Relaxed structures from a DFT study of these cases:
- atomic Cl on the Si-terminated CoSi2(111) surface; 2.0 Cl atoms/nm²
- subsurface interstitial Cl under the Si-terminated CoSi2(111) surface; 2.0 Cl atoms/nm²
- inward diffusion of Cl at the Si-terminated CoSi2(111) surface; 2.0 Cl atoms/nm²
- outward diffusion of Cl at the Si-terminated CoSi2(111) surface; 2.0 Cl atoms/nm²
- the transition state for diffusion of Cl into the Si-terminated CoSi2(111) surface; 2.0 Cl atoms/nm²

They can include metastable forms, forms that only their symmetry keeps from distorting, and reference structures, such as a clean host or a free molecule. Many lattices were held, and may come from another functional. Learned potentials proposed many of the starting structures, and made any amorphous part.

A slab (1 Cl, 16 Co and 32 Si atoms), relaxed in rev-vdW-DF2 with the first 12 atoms held:
49
Lattice="7.5604 0 0 -3.7802 6.5475 0 0 0 24.3" pbc="T T F"
Si 0 2.183 5.5
Si 3.78 2.183 5.5
Si -1.89 5.456 5.5
Si 1.89 5.456 5.5
Co 1.89 1.091 6.272
Co 5.67 1.091 6.272
Co 0 4.365 6.272
Co 3.78 4.365 6.272
Si 0 0 7.043
Si 3.78 0 7.043
Si -1.89 3.274 7.043
Si 1.89 3.274 7.043
Si 1.89 1.091 8.563
Si 5.67 1.094 8.559
Si -0.003 4.363 8.559
Si 3.783 4.363 8.559
Co 0.002 0.001 9.37
Co 3.778 0.001 9.37
Co -1.89 3.274 9.372
Co 1.89 3.271 9.37
Si -0.001 2.183 10.124
Si 3.781 2.183 10.124
Si -1.89 5.455 10.124
Si 1.89 5.456 10.102
Si 0.005 0.003 11.677
Si 3.776 0.003 11.678
Si -1.89 3.274 11.676
Si 1.89 3.268 11.678
Co 1.89 5.456 12.409
Co 0.005 2.18 12.45
Co 3.775 2.18 12.45
Co -1.89 5.463 12.45
Si 1.89 1.092 13.219
Si 5.67 1.092 13.178
Si 0 4.365 13.178
Si 3.781 4.365 13.178
Si 1.89 5.456 14.721
Si 0 2.183 14.781
Si 3.781 2.183 14.781
Si -1.89 5.456 14.781
Co 1.89 1.091 15.53
Co 5.67 1.085 15.457
Co 0.005 4.368 15.457
Co 3.775 4.368 15.457
Si -1.89 3.274 16.225
Si 1.89 3.295 16.158
Si 0.018 6.537 16.158
Si 3.762 6.538 16.158
Cl 5.67 3.271 18.324

A slab (1 Cl, 16 Co and 32 Si atoms), relaxed in rev-vdW-DF2 with the first 12 atoms held:
49
Lattice="7.5604 0 0 -3.7802 6.5475 0 0 0 24.3" pbc="T T F"
Si 0 2.183 5.5
Si 3.78 2.183 5.5
Si -1.89 5.456 5.5
Si 1.89 5.456 5.5
Co 1.89 1.091 6.272
Co 5.67 1.091 6.272
Co 0 4.365 6.272
Co 3.78 4.365 6.272
Si 0 0 7.043
Si 3.78 0 7.043
Si -1.89 3.274 7.043
Si 1.89 3.274 7.043
Si 1.893 1.09 8.566
Si 5.666 1.09 8.564
Si -0.001 4.37 8.564
Si 3.781 4.365 8.562
Co 3.776 0.002 9.379
Co 1.894 3.276 9.358
Co 5.668 3.275 9.361
Co 3.78 6.543 9.358
Si 0.001 2.182 10.095
Si 3.781 2.186 10.14
Si -1.892 5.454 10.14
Si 1.89 5.456 10.133
Si 3.781 -0.001 11.696
Si 1.899 3.275 11.667
Si 5.666 3.276 11.67
Si 3.783 6.539 11.667
Co 0.005 2.179 12.389
Co 1.91 5.445 12.45
Co 3.779 2.201 12.466
Co -1.906 5.448 12.466
Si 1.894 1.089 13.207
Si 5.673 1.092 13.191
Si 0.001 4.362 13.19
Si 3.776 4.367 13.294
Si 0.02 2.17 14.673
Si 3.783 2.206 14.777
Si -1.909 5.442 14.777
Si 1.903 5.448 14.764
Co 1.902 1.084 15.516
Co 5.67 1.103 15.488
Co -0.011 4.358 15.487
Co 3.752 4.381 15.68
Si -0.018 0.1 16.173
Si -1.801 3.222 16.2
Si 1.794 3.239 16.172
Si 0.01 6.541 16.158
Cl 4.563 3.914 17.909

A slab (1 Cl, 16 Co and 32 Si atoms), relaxed in rev-vdW-DF2 with the first 12 atoms held:
49
Lattice="7.5604 0 0 -3.7802 6.5475 0 0 0 24.3" pbc="T T F"
Si 0 2.183 5.5
Si 3.78 2.183 5.5
Si -1.89 5.456 5.5
Si 1.89 5.456 5.5
Co 1.89 1.091 6.272
Co 5.67 1.091 6.272
Co 0 4.365 6.272
Co 3.78 4.365 6.272
Si 0 0 7.043
Si 3.78 0 7.043
Si -1.89 3.274 7.043
Si 1.89 3.274 7.043
Si 1.889 1.092 8.557
Si 5.671 1.092 8.557
Si -0.001 4.363 8.557
Si 3.78 4.365 8.559
Co 0 0.002 9.371
Co 3.78 0 9.365
Co -1.889 3.272 9.371
Co 1.888 3.273 9.371
Si 0 2.182 10.176
Si 3.78 2.188 10.155
Si -1.895 5.453 10.154
Si 1.894 5.454 10.154
Si 3.779 0 11.659
Si 1.891 3.275 11.673
Si 5.667 3.275 11.673
Si 3.78 6.544 11.673
Co -0.001 2.182 12.465
Co 3.779 2.196 12.486
Co -1.902 5.449 12.486
Co 1.901 5.449 12.486
Si 1.97 1.044 13.196
Si 5.588 1.044 13.194
Si 0 4.458 13.197
Si 3.779 4.365 13.277
Cl -0.005 2.183 14.65
Si 3.78 2.179 14.797
Si -1.887 5.461 14.797
Si 1.885 5.461 14.797
Co 3.779 4.367 15.618
Co 1.888 1.094 15.66
Co 5.673 1.095 15.657
Co -0.001 4.368 15.662
Si 3.781 0.004 16.21
Si 1.983 3.331 16.347
Si 3.78 6.44 16.35
Si 5.574 3.332 16.35
Si 0.001 2.187 17.566

A slab (1 Cl, 16 Co and 32 Si atoms), relaxed in rev-vdW-DF2 with the first 12 atoms held:
49
Lattice="7.5604 0 0 -3.7802 6.5475 0 0 0 24.3" pbc="T T F"
Si 0 2.183 5.5
Si 3.78 2.183 5.5
Si -1.89 5.456 5.5
Si 1.89 5.456 5.5
Co 1.89 1.091 6.272
Co 5.67 1.091 6.272
Co 0 4.365 6.272
Co 3.78 4.365 6.272
Si 0 0 7.043
Si 3.78 0 7.043
Si -1.89 3.274 7.043
Si 1.89 3.274 7.043
Si 1.89 1.09 8.556
Si 5.67 1.091 8.559
Si -0.001 4.365 8.556
Si 3.781 4.365 8.556
Co -1.89 3.276 9.371
Co 1.89 3.274 9.365
Co -3.778 6.546 9.371
Co -0.002 6.546 9.371
Si -0.005 2.18 10.156
Si 3.785 2.179 10.156
Si -1.89 5.456 10.177
Si 1.89 5.462 10.156
Si 3.783 0.001 11.673
Si 7.558 0.001 11.672
Si 1.89 3.273 11.659
Si 5.67 3.271 11.673
Co -0.012 2.175 12.487
Co 3.792 2.175 12.487
Co -1.89 5.456 12.465
Co 1.89 5.47 12.487
Si 1.89 1.184 13.196
Si 0.081 4.317 13.196
Si 3.698 4.317 13.195
Si 5.67 1.091 13.277
Cl -1.89 5.453 14.65
Si 0.003 2.183 14.798
Si 3.777 2.183 14.798
Si 1.89 5.452 14.798
Co 5.67 1.091 15.62
Co 1.89 1.09 15.66
Co 0 4.364 15.659
Co 3.78 4.364 15.659
Si 1.89 3.273 16.202
Si 3.874 0.054 16.348
Si 7.466 0.053 16.349
Si 5.67 3.164 16.35
Si -1.89 5.459 17.569

A slab (1 Cl, 16 Co and 32 Si atoms), relaxed in rev-vdW-DF2 with the first 12 atoms held:
49
Lattice="7.5604 0 0 -3.7802 6.5475 0 0 0 24.3" pbc="T T F"
Si 0 2.183 5.5
Si 3.78 2.183 5.5
Si -1.89 5.456 5.5
Si 1.89 5.456 5.5
Co 1.89 1.091 6.272
Co 5.67 1.091 6.272
Co 0 4.365 6.272
Co 3.78 4.365 6.272
Si 0 0 7.043
Si 3.78 0 7.043
Si -1.89 3.274 7.043
Si 1.89 3.274 7.043
Si 1.894 1.107 8.545
Si 5.664 1.083 8.557
Si 3.809 4.34 8.553
Si -0.029 4.393 8.551
Co 1.868 3.318 9.315
Co 3.753 0.037 9.437
Co 5.687 3.232 9.437
Co 3.773 6.513 9.374
Si 0.087 2.089 10.154
Si 3.711 2.213 10.185
Si -1.914 5.466 10.179
Si 1.861 5.488 10.171
Si -1.338 3.434 11.547
Si 1.835 3.377 11.552
Si 3.801 6.433 11.657
Si -0.099 6.464 11.753
Co 1.82 5.421 12.511
Co 0.41 2.011 12.64
Co -1.931 5.327 12.586
Co 3.121 2.04 12.697
Cl 5.135 2.237 12.949
Si 0.029 4.248 13.444
Si 3.623 4.341 13.38
Si 6.261 0.58 13.668
Si 1.812 0.687 13.794
Si -1.984 5.073 14.98
Si 1.782 5.124 15.02
Si 3.624 1.767 15.205
Si 0.036 1.879 15.154
Co -0.075 4.042 15.736
Co 3.654 3.992 15.66
Co 5.644 0.731 15.82
Co 1.799 0.659 16.046
Si 5.58 2.936 16.42
Si 1.818 2.951 16.579
Si 3.678 6.108 16.566
Si -0.004 6.178 16.575

A slab (1 Cl, 16 Co and 32 Si atoms), relaxed in rev-vdW-DF2 with the first 12 atoms held:
49
Lattice="7.5604 0 0 -3.7802 6.5475 0 0 0 24.3" pbc="T T F"
Si 0 2.183 5.5
Si 3.78 2.183 5.5
Si -1.89 5.456 5.5
Si 1.89 5.456 5.5
Co 1.89 1.091 6.272
Co 5.67 1.091 6.272
Co 0 4.365 6.272
Co 3.78 4.365 6.272
Si 0 0 7.043
Si 3.78 0 7.043
Si -1.89 3.274 7.043
Si 1.89 3.274 7.043
Si 1.822 1.091 8.518
Si -0.018 4.305 8.543
Si 3.793 4.482 8.533
Si 5.754 1.024 8.568
Co 5.706 3.205 9.428
Co 1.884 3.332 9.402
Co -0.013 6.44 9.393
Co 0.055 0.018 9.486
Si 3.801 2.258 9.511
Si 0.041 2.188 10.347
Si -1.973 5.304 10.277
Si 1.983 5.462 10.257
Cl 3.141 1.203 11.28
Si 0.006 5.748 11.722
Si 0.037 0.006 11.838
Si 5.617 3.189 11.809
Si 1.819 3.408 11.844
Co 0 2.178 12.702
Co -1.938 5.341 12.725
Co 1.911 5.52 12.711
Co 3.704 2.347 12.941
Si 5.62 1.124 13.597
Si 1.812 1.046 13.707
Si -0.032 4.282 13.675
Si 3.723 4.445 13.662
Si -0.049 2.152 15.092
Si -1.931 5.438 15.1
Si 1.843 5.487 15.078
Si 3.723 2.199 15.181
Co 5.623 1.105 15.918
Co -0.027 4.361 15.915
Co 1.827 1.063 15.977
Co 3.72 4.394 15.955
Si 1.842 3.257 16.643
Si 5.629 3.28 16.628
Si -0.035 6.545 16.637
Si 7.487 0.012 16.657

A slab (1 Cl, 16 Co and 32 Si atoms), relaxed in rev-vdW-DF2 with the first 12 atoms held:
49
Lattice="7.5604 0 0 -3.7802 6.5475 0 0 0 24.3" pbc="T T F"
Si 0 2.183 5.5
Si 3.78 2.183 5.5
Si -1.89 5.456 5.5
Si 1.89 5.456 5.5
Co 1.89 1.091 6.272
Co 5.67 1.091 6.272
Co 0 4.365 6.272
Co 3.78 4.365 6.272
Si 0 0 7.043
Si 3.78 0 7.043
Si -1.89 3.274 7.043
Si 1.89 3.274 7.043
Si 1.896 1.084 8.556
Si 5.675 1.089 8.556
Si -0.014 4.366 8.55
Si 3.779 4.386 8.563
Co 1.871 3.274 9.34
Co 0.007 0.03 9.392
Co 5.666 3.278 9.369
Co -0.001 6.523 9.39
Si 3.823 2.121 10.142
Si -0.028 2.201 10.233
Si -1.904 5.462 10.214
Si 1.9 5.481 10.166
Si 2.066 3.181 11.479
Si 5.578 3.268 11.646
Si 3.734 0 11.737
Si -0.012 0.083 11.708
Co 3.722 2.192 12.548
Co -1.968 5.485 12.533
Co 1.972 5.586 12.485
Co -0.135 2.162 12.643
Cl 1.073 3.906 13.334
Si 1.832 1.054 13.39
Si 3.773 4.412 13.397
Si 5.541 1.083 13.456
Si -0.987 4.055 13.792
Si 3.572 2.287 14.898
Si -0.291 2.146 15.145
Si -2.18 5.661 15.081
Si 1.662 5.62 15.205
Co 1.676 1.234 15.743
Co 3.541 4.478 15.733
Co 5.368 1.187 15.84
Co -0.332 4.435 15.892
Si 3.491 0.081 16.522
Si 5.348 3.349 16.546
Si 1.648 3.386 16.468
Si 7.329 0.089 16.558

A slab (1 Cl, 16 Co and 32 Si atoms), relaxed in rev-vdW-DF2 with the first 12 atoms held:
49
Lattice="7.5604 0 0 -3.7802 6.5475 0 0 0 24.3" pbc="T T F"
Si 0 2.183 5.5
Si 3.78 2.183 5.5
Si -1.89 5.456 5.5
Si 1.89 5.456 5.5
Co 1.89 1.091 6.272
Co 5.67 1.091 6.272
Co 0 4.365 6.272
Co 3.78 4.365 6.272
Si 0 0 7.043
Si 3.78 0 7.043
Si -1.89 3.274 7.043
Si 1.89 3.274 7.043
Si 1.916 1.063 8.546
Si -0.038 4.371 8.537
Si 3.778 4.363 8.544
Si 5.684 1.105 8.572
Co 1.822 3.257 9.298
Co 0.024 0.02 9.423
Co 0.041 6.533 9.408
Co 5.64 3.297 9.47
Si 3.71 2.225 10.073
Si 2.01 5.404 10.142
Si -0.034 2.183 10.231
Si -1.883 5.496 10.186
Si 1.837 3.251 11.534
Si 0.168 5.939 11.565
Si 0.221 0.029 11.722
Si -1.682 3.497 11.772
Cl 4.821 1.148 12.38
Co 0.147 2.256 12.604
Co 3.696 2.831 12.588
Co 2.298 5.157 12.632
Co -1.667 5.587 12.672
Si 2.059 1.253 13.411
Si 0.227 4.4 13.536
Si 6.466 0.768 13.692
Si 4.163 4.604 13.762
Si 0.316 2.357 15.03
Si -1.55 5.641 15.031
Si 4.1 2.419 15.059
Si 2.183 5.472 15.13
Co 2.229 1.289 15.701
Co 5.99 1.201 15.776
Co 0.284 4.491 15.832
Co 4.138 4.556 16.007
Si 0.364 0.213 16.537
Si 4.089 0.163 16.465
Si -1.561 3.354 16.556
Si 2.212 3.4 16.594

A slab (1 Cl, 16 Co and 32 Si atoms), relaxed in rev-vdW-DF2 with the first 12 atoms held:
49
Lattice="7.5604 0 0 -3.7802 6.5475 0 0 0 24.3" pbc="T T F"
Si 0 2.183 5.5
Si 3.78 2.183 5.5
Si -1.89 5.456 5.5
Si 1.89 5.456 5.5
Co 1.89 1.091 6.272
Co 5.67 1.091 6.272
Co 0 4.365 6.272
Co 3.78 4.365 6.272
Si 0 0 7.043
Si 3.78 0 7.043
Si -1.89 3.274 7.043
Si 1.89 3.274 7.043
Si 1.891 1.096 8.565
Si 5.67 1.091 8.562
Si 0.005 4.363 8.564
Si 3.778 4.363 8.566
Co 3.783 0.001 9.36
Co 7.557 0.002 9.357
Co 1.894 3.276 9.379
Co 5.671 3.27 9.357
Si 0 2.182 10.134
Si 3.783 2.18 10.141
Si -1.89 5.456 10.095
Si 1.889 5.459 10.141
Si 3.785 0.002 11.67
Si 7.552 0.002 11.666
Si 1.89 3.273 11.695
Si 5.668 3.264 11.666
Co -1.895 5.453 12.389
Co -0.019 2.171 12.45
Co 3.798 2.173 12.467
Co 1.892 5.475 12.467
Si 1.89 1.088 13.194
Si -0.002 4.365 13.194
Si 3.776 4.362 13.211
Si 5.676 1.094 13.297
Si -1.909 5.444 14.672
Si -0.011 2.176 14.764
Si 3.801 2.169 14.777
Si 1.889 5.479 14.777
Co 1.902 1.085 15.491
Co 0.002 4.377 15.491
Co 3.77 4.358 15.521
Co 5.702 1.108 15.685
Si 1.882 3.268 16.165
Si -1.87 3.376 16.179
Si -3.68 6.512 16.178
Si -0.088 6.495 16.204
Cl 4.905 0.649 17.904

A slab (1 Cl, 16 Co and 32 Si atoms), relaxed in rev-vdW-DF2 with the first 12 atoms held:
49
Lattice="7.5604 0 0 -3.7802 6.5475 0 0 0 24.3" pbc="T T F"
Si 0 2.183 5.5
Si 3.78 2.183 5.5
Si -1.89 5.456 5.5
Si 1.89 5.456 5.5
Co 1.89 1.091 6.272
Co 5.67 1.091 6.272
Co 0 4.365 6.272
Co 3.78 4.365 6.272
Si 0 0 7.043
Si 3.78 0 7.043
Si -1.89 3.274 7.043
Si 1.89 3.274 7.043
Si 1.896 1.09 8.565
Si 5.667 1.089 8.561
Si 0.002 4.371 8.565
Si 3.778 4.364 8.557
Co 7.559 0 9.349
Co 5.669 3.273 9.349
Co 3.783 0.001 9.399
Co 1.891 3.274 9.368
Si -0.005 2.18 10.125
Si -1.896 5.453 10.14
Si 3.784 2.188 10.163
Si 1.897 5.457 10.163
Si -0.001 0.003 11.648
Si -1.888 3.272 11.648
Si 3.788 0.005 11.705
Si 1.899 3.28 11.672
Co -0.006 2.18 12.434
Co 3.795 2.206 12.497
Co -1.911 5.444 12.458
Co 1.918 5.458 12.497
Si 1.897 1.111 13.222
Si 0.02 4.362 13.223
Si 5.671 1.092 13.264
Si 3.773 4.361 13.277
Si 0.008 2.188 14.717
Si -1.834 5.489 14.655
Si 3.804 2.201 14.794
Si 1.917 5.469 14.794
Co 1.91 1.115 15.553
Co 5.646 1.079 15.648
Co 0.03 4.372 15.554
Si 1.9 3.28 16.149
Si -0.05 6.52 16.307
Si 0.003 0.251 16.369
Si -1.672 3.153 16.369
Co -2.132 5.319 16.81
Cl 3.757 4.347 17.999

A slab (1 Cl, 16 Co and 32 Si atoms), relaxed in rev-vdW-DF2 with the first 12 atoms held:
49
Lattice="7.5604 0 0 -3.7802 6.5475 0 0 0 24.3" pbc="T T F"
Si 0 2.183 5.5
Si 3.78 2.183 5.5
Si -1.89 5.456 5.5
Si 1.89 5.456 5.5
Co 1.89 1.091 6.272
Co 5.67 1.091 6.272
Co 0 4.365 6.272
Co 3.78 4.365 6.272
Si 0 0 7.043
Si 3.78 0 7.043
Si -1.89 3.274 7.043
Si 1.89 3.274 7.043
Si 1.895 1.089 8.565
Si 5.667 1.09 8.566
Si 0 4.37 8.565
Si 3.78 4.365 8.562
Co 3.784 0.002 9.38
Co 1.892 3.275 9.36
Co 5.667 3.276 9.357
Co 3.78 6.543 9.357
Si -0.001 2.182 10.096
Si 3.779 2.186 10.142
Si -1.891 5.456 10.135
Si 1.892 5.453 10.142
Si 1.893 3.275 11.67
Si 5.66 3.275 11.667
Si -0.002 6.546 11.696
Si 3.776 6.538 11.667
Co -0.006 2.179 12.389
Co 3.779 2.201 12.468
Co -1.912 5.444 12.452
Co 1.906 5.446 12.468
Si 1.885 1.09 13.195
Si 5.665 1.088 13.209
Si -0.003 4.361 13.195
Si 3.783 4.366 13.301
Si -0.022 2.17 14.672
Si 3.776 2.206 14.778
Si -1.906 5.448 14.765
Si 1.909 5.441 14.778
Co 1.888 1.102 15.493
Co 5.658 1.084 15.518
Co 0.008 4.359 15.494
Co 3.808 4.381 15.692
Si 0.016 0.102 16.181
Si -1.794 3.237 16.18
Si 1.796 3.22 16.211
Si -0.011 6.542 16.166
Cl 3.006 3.912 17.91

A slab (1 Cl, 16 Co and 32 Si atoms), relaxed in rev-vdW-DF2 with the first 12 atoms held:
49
Lattice="7.5604 0 0 -3.7802 6.5475 0 0 0 24.3" pbc="T T F"
Si 0 2.183 5.5
Si 3.78 2.183 5.5
Si -1.89 5.456 5.5
Si 1.89 5.456 5.5
Co 1.89 1.091 6.272
Co 5.67 1.091 6.272
Co 0 4.365 6.272
Co 3.78 4.365 6.272
Si 0 0 7.043
Si 3.78 0 7.043
Si -1.89 3.274 7.043
Si 1.89 3.274 7.043
Si 1.896 1.089 8.564
Si 5.666 1.085 8.559
Si 0.005 4.369 8.564
Si 3.78 4.362 8.556
Co 5.672 3.269 9.349
Co 1.893 3.273 9.371
Co 0.003 6.546 9.401
Co 3.779 6.546 9.351
Si -0.004 2.178 10.122
Si -1.896 5.449 10.138
Si 3.786 2.184 10.158
Si 1.899 5.456 10.161
Si 0.004 0.002 11.65
Si 5.673 3.263 11.647
Si 1.903 3.276 11.674
Si 0.013 6.544 11.705
Co -0.002 2.18 12.434
Co 3.795 2.198 12.491
Co -1.911 5.433 12.451
Co 1.926 5.451 12.497
Si 1.893 1.101 13.216
Si 0.024 4.359 13.219
Si 5.674 1.081 13.254
Si 3.775 4.354 13.276
Si -1.837 5.479 14.643
Si -0.004 2.205 14.727
Si 3.79 2.181 14.79
Si 1.946 5.452 14.814
Co 1.887 1.093 15.538
Co 0.033 4.383 15.541
Co 5.658 1.093 15.611
Si 1.821 3.226 16.178
Si -0.016 6.539 16.305
Si -0.014 0.154 16.357
Si -1.687 3.152 16.429
Co -1.977 5.328 16.806
Cl 3.93 5.601 18.339

A slab (1 Cl, 16 Co and 32 Si atoms), relaxed in rev-vdW-DF2 with the first 12 atoms held:
49
Lattice="7.5604 0 0 -3.7802 6.5475 0 0 0 24.3" pbc="T T F"
Si 0 2.183 5.5
Si 3.78 2.183 5.5
Si -1.89 5.456 5.5
Si 1.89 5.456 5.5
Co 1.89 1.091 6.272
Co 5.67 1.091 6.272
Co 0 4.365 6.272
Co 3.78 4.365 6.272
Si 0 0 7.043
Si 3.78 0 7.043
Si -1.89 3.274 7.043
Si 1.89 3.274 7.043
Si 1.887 1.088 8.561
Si 5.668 1.096 8.567
Si -0.008 4.368 8.561
Si 3.781 4.364 8.561
Co 1.885 3.273 9.348
Co -1.891 3.288 9.372
Co -0.01 6.544 9.374
Co 3.782 6.542 9.362
Si -0.003 2.183 10.128
Si 3.777 2.188 10.125
Si 1.888 5.452 10.129
Si -1.9 5.459 10.193
Si -1.892 3.296 11.681
Si 1.891 3.277 11.653
Si -0.02 6.541 11.684
Si 3.774 6.538 11.666
Co 0.009 2.173 12.422
Co 3.773 2.186 12.431
Co 1.883 5.446 12.437
Co -1.914 5.477 12.55
Si 5.665 1.073 13.208
Si -0.013 4.366 13.235
Si 1.891 1.113 13.284
Si 3.755 4.368 13.294
Si 0.009 2.192 14.653
Si 3.796 2.167 14.678
Si 1.841 5.426 14.736
Si -1.936 5.516 14.854
Co 5.664 1.097 15.517
Co -0.059 4.326 15.559
Co 3.719 4.354 15.646
Co 1.901 1.213 15.701
Si 5.604 3.264 16.151
Si 0.016 6.515 16.179
Si 7.524 0.008 16.267
Si 0.165 2.375 17.123
Cl 2.706 2.999 17.321

A slab (1 Cl, 16 Co and 32 Si atoms), relaxed in rev-vdW-DF2 with the first 12 atoms held:
49
Lattice="7.5604 0 0 -3.7802 6.5475 0 0 0 24.3" pbc="T T F"
Si 0 2.183 5.5
Si 3.78 2.183 5.5
Si -1.89 5.456 5.5
Si 1.89 5.456 5.5
Co 1.89 1.091 6.272
Co 5.67 1.091 6.272
Co 0 4.365 6.272
Co 3.78 4.365 6.272
Si 0 0 7.043
Si 3.78 0 7.043
Si -1.89 3.274 7.043
Si 1.89 3.274 7.043
Si 1.889 1.093 8.555
Si 5.671 1.095 8.566
Si -0.003 4.367 8.562
Si 3.779 4.368 8.562
Co 1.888 3.269 9.35
Co 0.011 0.004 9.366
Co 3.771 0.003 9.363
Co -1.893 3.284 9.384
Si 0.004 2.184 10.145
Si 3.773 2.184 10.14
Si 1.89 5.456 10.109
Si -1.889 5.469 10.188
Si 0.016 0.008 11.676
Si 3.766 0.005 11.67
Si -1.892 3.3 11.696
Si 1.888 3.26 11.652
Co 1.889 5.45 12.39
Co -0.009 2.197 12.467
Co 3.782 2.187 12.461
Co -1.885 5.479 12.546
Si 5.665 1.095 13.233
Si 0 4.372 13.247
Si 3.784 4.366 13.232
Si 1.879 1.121 13.291
Si 1.903 5.424 14.598
Si -0.028 2.217 14.767
Si 3.779 2.191 14.761
Si -1.869 5.471 14.844
Co 5.649 1.037 15.546
Co 1.848 1.167 15.617
Co 0.056 4.387 15.614
Co 3.748 4.374 15.573
Si 7.533 0.028 16.121
Si 3.785 0.041 16.247
Si 5.654 3.257 16.198
Si 1.921 5.179 17.042
Cl 2.652 0.927 17.909

A slab (1 Cl, 16 Co and 32 Si atoms), relaxed in rev-vdW-DF2 with the first 12 atoms held:
49
Lattice="7.5604 0 0 -3.7802 6.5475 0 0 0 24.3" pbc="T T F"
Si 0 2.183 5.5
Si 3.78 2.183 5.5
Si -1.89 5.456 5.5
Si 1.89 5.456 5.5
Co 1.89 1.091 6.272
Co 5.67 1.091 6.272
Co 0 4.365 6.272
Co 3.78 4.365 6.272
Si 0 0 7.043
Si 3.78 0 7.043
Si -1.89 3.274 7.043
Si 1.89 3.274 7.043
Si 1.888 1.102 8.552
Si 5.672 1.089 8.556
Si -0.001 4.36 8.551
Si 3.789 4.379 8.562
Co 0.009 0.023 9.39
Co -1.883 3.271 9.387
Co 1.894 3.29 9.369
Co -0.013 6.534 9.356
Si 3.778 2.166 10.095
Si 0.015 2.211 10.169
Si -1.889 5.454 10.181
Si 1.882 5.474 10.153
Si -0.028 6.48 11.648
Si 0.017 0.137 11.669
Si -1.819 3.244 11.69
Si 1.87 3.294 11.653
Co 3.797 2.079 12.399
Co 1.896 5.558 12.503
Co 0.061 2.265 12.579
Co -1.886 5.452 12.556
Si 3.796 4.426 12.678
Si 1.827 1.049 13.328
Si 5.775 1.154 13.3
Si 0.034 4.441 13.384
Cl 3.216 3.589 14.578
Si 3.785 1.543 14.691
Si 0.011 2.284 14.918
Si -1.978 5.502 14.953
Si 1.765 5.681 14.962
Co 5.659 1.249 15.728
Co -0.039 4.458 15.724
Co 1.843 1.114 15.779
Co 3.67 4.65 16.284
Si -1.925 3.392 16.5
Si 3.722 0.03 16.591
Si -0.064 0.28 16.587
Si 1.684 3.289 16.7
